Relaxed surfaces of W2Al4Si (C2/m)

Miller indices refer to the conventional cell with roughly a = 9.1 Å, b = 3.5 Å, c = 6.4 Å, beta = 93.5°. A slab's termination, or an adsorbate's site, needn't be the most stable one. Unless it was free, the lattice is the bulk crystal's, which may come from another functional.

A (112) slab (20 Al, 5 Si and 10 W atoms), relaxed in r2SCAN:
35
Lattice="4.8993 0 0 2.3074 9.2114 0 0 0 24.1319" pbc="T T F"
Al 6.806 8.995 7.237
Si 1.863 3.817 7.343
Al 4.379 7.781 7.297
Al 4.408 2.415 7.41
Al 4.461 5.181 7.611
W 1.94 1.287 7.705
W 2.042 6.362 7.842
Al 5.394 9.058 9.607
Si 0.633 1.206 9.685
Al 3.093 2.5 9.743
W 5.53 3.716 9.682
W 2.9 7.81 9.883
Al 2.98 5.056 9.954
Al 5.367 6.386 9.952
W 4.293 1.239 11.83
Al 1.867 0.136 11.958
Al 1.726 2.819 12.027
Al 4.216 4.018 12.105
Si 6.574 8.024 12.066
Al 4.075 6.701 12.174
W 1.649 5.597 12.302
Al 0.575 0.45 14.18
Al 2.961 1.781 14.178
W 5.349 8.238 14.249
Al 2.849 4.337 14.389
Si 5.309 5.631 14.447
W 5.311 3.121 14.45
Al 2.855 6.99 14.525
W 3.9 0.474 16.29
W 4.001 5.55 16.427
Al 1.48 1.656 16.521
Al 1.533 4.422 16.722
Si 4.078 3.019 16.789
Al 3.87 8.267 16.835
Al 6.342 7.053 16.895

A (31-1) slab (20 Al, 5 Si and 10 W atoms), relaxed in r2SCAN:
35
Lattice="6.9854 0 0 -2.8182 6.7113 0 0 0 23.6936" pbc="T T F"
Si 3.829 4.88 7.209
Al 1.2 3.926 7.312
Al 0.367 1.181 7.429
Al 3.14 1.965 7.481
W 5.551 3.126 7.528
Al -0.504 5.847 7.453
W 2.124 6.614 7.671
W 2.938 3.86 9.508
Al -1.478 4.639 9.641
Si 1.181 5.597 9.633
Al 4.762 1.82 9.684
Al 0.374 2.752 9.672
Al 3.794 6.598 9.663
W 2.218 0.632 9.77
W 0.287 4.635 11.733
Al 2.094 2.543 11.789
Al 2.89 5.347 11.805
Si -1.487 6.347 11.847
Al 3.939 0.635 11.889
Al 4.735 3.44 11.904
W -0.443 1.347 11.96
W 4.611 5.351 13.924
Al -0.53 3.23 14.022
Al 2.067 4.162 14.01
Al 0.217 6.095 14.03
Si 5.648 0.385 14.061
Al 1.321 1.343 14.052
W 3.891 2.122 14.186
W 1.887 6.079 16.023
Al 0.348 0.135 16.24
W 1.278 2.857 16.165
Al 3.689 4.017 16.213
Al -0.524 4.801 16.265
Al 5.629 2.056 16.382
Si 3 1.102 16.484

A (20-1) slab (32 Al, 8 Si and 16 W atoms), relaxed in r2SCAN:
56
Lattice="7.0418 0 0 1.7604 7.7012 0 0 0 29.8585" pbc="T T F"
Si 5.264 0.154 7.461
Al 1.734 2.8 8.119
Al 5.307 2.844 8.14
Al 1.693 5.835 8.444
Al 5.351 5.835 8.421
W 3.534 1.025 8.936
W 7.025 0.982 8.917
W 3.526 4.177 9.673
W 7.035 4.17 9.714
Al 3.527 7.001 9.906
Al 7.035 7.027 10.059
Al 1.736 2.163 10.646
Al 5.304 2.123 10.659
Si 1.766 5.145 11.118
Si 5.275 5.166 11.113
Al 7.066 0.335 11.714
Al 3.497 0.351 11.713
Al 3.528 3.268 12.25
Al 7.034 3.279 12.271
W 3.524 6.06 12.593
W 7.039 6.056 12.602
W 1.762 1.624 13.473
W 5.28 1.62 13.481
Al 1.768 4.443 13.834
Al 5.273 4.444 13.837
Al 1.76 7.311 14.348
Al 5.282 7.317 14.352
Si 3.522 2.555 14.932
Si 7.04 2.557 14.927
Al 3.521 5.502 15.511
Al 7.041 5.496 15.507
Al 1.753 0.669 16.025
Al 5.289 0.668 16.021
W 1.759 3.488 16.386
W 5.283 3.492 16.378
W 1.758 6.753 17.266
W 5.284 6.757 17.257
Al 3.529 1.833 17.587
Al 7.034 1.844 17.609
Al 3.496 4.777 18.145
Al 7.066 4.761 18.145
Si 7.048 7.647 18.746
Si 3.515 7.668 18.74
Al 1.785 2.949 19.213
Al 5.258 2.989 19.2
Al 5.288 5.786 19.799
Al 1.754 5.812 19.953
W 3.527 0.942 20.145
W 7.036 0.935 20.186
W 3.537 4.13 20.942
W 7.029 4.087 20.923
Al 3.588 6.978 21.415
Al 6.972 6.978 21.438
Al 1.787 2.312 21.74
Al 5.256 2.268 21.719
Si 5.298 4.958 22.398

A (201) slab (32 Al, 8 Si and 16 W atoms), relaxed in r2SCAN with the first 22 atoms held:
56
Lattice="7.0418 0 0 -1.7604 7.9797 0 0 0 29.3309" pbc="T T F"
Al 0 6.494 12.104
Al 3.521 6.494 12.104
W 1.76 4.433 12.728
W 5.281 4.433 12.728
Si 0 2.756 13.147
Si 3.521 2.756 13.147
W 1.76 1.08 13.566
W 5.281 1.08 13.566
Al 1.76 6.999 14.19
Al 5.281 6.999 14.19
Al 0 5.076 14.665
Al 3.521 5.076 14.665
Al 1.76 3.194 15.276
Al 5.281 3.194 15.276
Al 0 1.27 15.752
Al 3.521 1.27 15.752
W 0 7.189 16.375
W 3.521 7.189 16.375
Si 1.76 5.513 16.795
Si 5.281 5.513 16.795
W 0 3.836 17.214
W 3.521 3.836 17.214
Al 5.269 7.495 7.218
Al -0.055 5.61 7.975
Al 3.578 5.612 8.022
Al 5.309 3.607 8.576
Al 1.736 3.666 8.569
W 0.009 1.615 9.092
Si 0 7.872 9.143
W 3.512 1.686 9.173
Si 3.523 7.892 9.227
W 1.756 6.29 9.886
W 5.287 6.278 10.024
Al 3.504 4.23 10.56
Al 0.018 4.256 10.575
Al 1.758 2.261 11.036
Al 5.284 2.267 11.031
Al 0.002 0.422 11.588
Al 3.519 0.431 11.583
Al 1.757 1.772 17.855
Al 5.286 1.776 17.869
Al 5.279 7.845 18.37
Al 1.761 7.857 18.363
Al 0.014 6.006 18.894
Al 3.506 5.999 18.895
Al 1.757 3.994 19.369
Al 5.282 4.069 19.367
W 0.016 1.986 20.028
W 3.504 1.985 20.032
Si 5.292 0.377 20.665
Si 1.752 0.398 20.763
W 1.753 6.63 20.777
W 5.291 6.602 20.778
Al 0.124 4.615 21.354
Al 3.387 4.612 21.36
Al 5.28 2.849 21.803

A (401) slab (20 Al, 5 Si and 10 W atoms), relaxed in r2SCAN:
35
Lattice="3.5209 0 0 -1.7604 13.6976 0 0 0 23.3274" pbc="T T F"
Si 1.76 5.91 7.094
Al 0 0.086 7.298
Al 0 11.674 7.323
Al 1.76 9.64 7.358
Al 1.76 2.21 7.508
W 0 4.276 7.581
W 0 7.583 7.555
Si 1.76 0.019 9.41
W 1.76 11.988 9.402
Al 1.76 7.752 9.508
Al 0 9.76 9.495
W 0 1.739 9.609
Al 1.76 3.901 9.623
Al 0 5.847 9.617
W 1.76 9.428 11.638
Al 0 11.567 11.56
Al 1.76 1.819 11.666
W 1.76 5.955 11.689
Si 0 7.692 11.664
Al 1.76 13.564 11.662
Al 0 3.816 11.767
Al 0 9.537 13.71
Al 1.76 11.482 13.705
W 0 13.644 13.718
Al 0 5.623 13.832
Al 1.76 7.631 13.82
Si 0 1.667 13.917
W 1.76 3.396 13.925
W 0 11.107 15.746
W 0 7.8 15.772
Al 1.76 13.173 15.82
Al 1.76 1.599 16.029
Al 0 3.709 16.004
Al 1.761 5.743 15.97
Si 1.76 9.473 16.234
